Relaxed crystal structures

HfIrSn (P-62m), relaxed in r2SCAN:
{"group": "P-62m", "cell": {"a": 7.302, "c": 3.697}, "sites": [["Hf", "3f", 0.3946, 0, 0], ["Sn", "3g", 0.7325, 0, 0.5], ["Ir", "1a", 0, 0, 0], ["Ir", "2d", "1/3", "2/3", 0.5]]}

HfPt5 (P-62m), relaxed in r2SCAN:
{"group": "P-62m", "cell": {"a": 4.915, "c": 4.572}, "sites": [["Hf", "1a", 0, 0, 0], ["Pt", "2c", "1/3", "2/3", 0], ["Pt", "3g", 0.3423, 0, 0.5]]}

HfPt3 (P63/mmc), relaxed in r2SCAN:
{"group": "P6_3/mmc", "cell": {"a": 5.668, "c": 4.629}, "sites": [["Hf", "2c", "1/3", "2/3", 0.25], ["Pt", "6h", 0.8356, 0.6712, 0.25]]}

Hf5Pt19 (P-62m), relaxed in r2SCAN:
{"group": "P-62m", "cell": {"a": 9.813, "c": 4.606}, "sites": [["Hf", "2c", "1/3", "2/3", 0], ["Hf", "3g", 0.6662, 0, 0.5], ["Pt", "1a", 0, 0, 0], ["Pt", "3f", 0.4994, 0, 0], ["Pt", "6j", 0.3347, 0.1646, 0], ["Pt", "3g", 0.163, 0, 0.5], ["Pt", "6k", 0.4971, 0.1638, 0.5]]}

Hf2Pt5Au (P-62m), relaxed in r2SCAN:
{"group": "P-62m", "cell": {"a": 9.8, "c": 4.727}, "sites": [["Hf", "1a", 0, 0, 0], ["Hf", "2c", "1/3", "2/3", 0], ["Hf", "3g", 0.6707, 0, 0.5], ["Au", "3f", 0.4975, 0, 0], ["Pt", "6j", 0.3327, 0.1667, 0], ["Pt", "3g", 0.1689, 0, 0.5], ["Pt", "6k", 0.5006, 0.1668, 0.5]]}

HfAu3 (P63/mmc), relaxed in r2SCAN:
{"group": "P6_3/mmc", "cell": {"a": 5.989, "c": 4.686}, "sites": [["Hf", "2c", "1/3", "2/3", 0.25], ["Au", "6h", 0.8319, 0.6638, 0.25]]}

Hf2IrPt5 (P-62m), relaxed in r2SCAN:
{"group": "P-62m", "cell": {"a": 9.785, "c": 4.619}, "sites": [["Hf", "1a", 0, 0, 0], ["Hf", "2c", "1/3", "2/3", 0], ["Hf", "3g", 0.6653, 0, 0.5], ["Ir", "3f", 0.4948, 0, 0], ["Pt", "6j", 0.3348, 0.1654, 0], ["Pt", "3g", 0.168, 0, 0.5], ["Pt", "6k", 0.4969, 0.1617, 0.5]]}

Hf2PdPt5 (P-62m), relaxed in r2SCAN:
{"group": "P-62m", "cell": {"a": 9.801, "c": 4.628}, "sites": [["Hf", "1a", 0, 0, 0], ["Hf", "2c", "1/3", "2/3", 0], ["Hf", "3g", 0.6669, 0, 0.5], ["Pd", "3f", 0.4976, 0, 0], ["Pt", "6j", 0.3339, 0.165, 0], ["Pt", "3g", 0.1699, 0, 0.5], ["Pt", "6k", 0.4985, 0.1647, 0.5]]}

Hf2IrPt4Au (P-62m), relaxed in r2SCAN:
{"group": "P-62m", "cell": {"a": 9.839, "c": 4.649}, "sites": [["Hf", "1a", 0, 0, 0], ["Hf", "2c", "1/3", "2/3", 0], ["Hf", "3g", 0.6788, 0, 0.5], ["Au", "3f", 0.5032, 0, 0], ["Pt", "6j", 0.3336, 0.1618, 0], ["Ir", "3g", 0.1723, 0, 0.5], ["Pt", "6k", 0.4989, 0.1664, 0.5]]}

Hf2NiPt5 (P-62m), relaxed in r2SCAN:
{"group": "P-62m", "cell": {"a": 9.716, "c": 4.579}, "sites": [["Hf", "1a", 0, 0, 0], ["Hf", "2c", "1/3", "2/3", 0], ["Hf", "3g", 0.6646, 0, 0.5], ["Ni", "3f", 0.4932, 0, 0], ["Pt", "6j", 0.3387, 0.1677, 0], ["Pt", "3g", 0.1703, 0, 0.5], ["Pt", "6k", 0.5002, 0.1608, 0.5]]}

TlHf2TiS6 (P-62m), relaxed in r2SCAN:
{"group": "P-62m", "cell": {"a": 6.222, "c": 14.514}, "sites": [["Tl", "2c", "1/3", "2/3", 0], ["Ti", "2e", 0, 0, 0.2694], ["Hf", "4h", "1/3", "2/3", 0.2758], ["S", "6i", 0.3286, 0, 0.1711], ["S", "6i", 0.6764, 0, 0.3694]]}

TlHf3S6 (P-62m), relaxed in r2SCAN:
{"group": "P-62m", "cell": {"a": 6.272, "c": 14.78}, "sites": [["Tl", "2c", "1/3", "2/3", 0], ["Hf", "2e", 0, 0, 0.2725], ["Hf", "4h", "1/3", "2/3", 0.2757], ["S", "6i", 0.335, 0, 0.1727], ["S", "6i", 0.6689, 0, 0.3712]]}

TlHf2ZrS6 (P-62m), relaxed in r2SCAN:
{"group": "P-62m", "cell": {"a": 6.3, "c": 14.709}, "sites": [["Tl", "2c", "1/3", "2/3", 0], ["Zr", "2e", 0, 0, 0.2721], ["Hf", "4h", "1/3", "2/3", 0.2758], ["S", "6i", 0.3385, 0, 0.1718], ["S", "6i", 0.6652, 0, 0.3717]]}

TlHf2ZrS6 (C2/m), relaxed in r2SCAN:
{"group": "C2/m", "cell": {"a": 6.299, "b": 10.896, "c": 8.113, "beta": 105.23}, "sites": [["Tl", "2c", 0, 0, 0.5], ["Zr", "2b", 0, 0.5, 0], ["Hf", "4g", 0, 0.1666, 0], ["S", "4i", 0.2269, 0, 0.1883], ["S", "8j", 0.2328, 0.3313, 0.1886]]}

TlHf2ZrS6 (Cm), relaxed in r2SCAN:
{"group": "Cm", "cell": {"a": 6.294, "b": 10.894, "c": 8.161, "beta": 104.74}, "sites": [["Tl", "2a", 0.667, 0, 0.5], ["Zr", "2a", 0.4994, 0, -0.0067], ["Hf", "4b", 0.0012, 0.1667, -0.0004], ["S", "2a", 0.8983, 0, 0.1845], ["S", "4b", 0.8944, 0.332, 0.1847], ["S", "2a", 0.1005, 0, 0.8106], ["S", "4b", 0.1088, 0.3304, 0.8104]]}
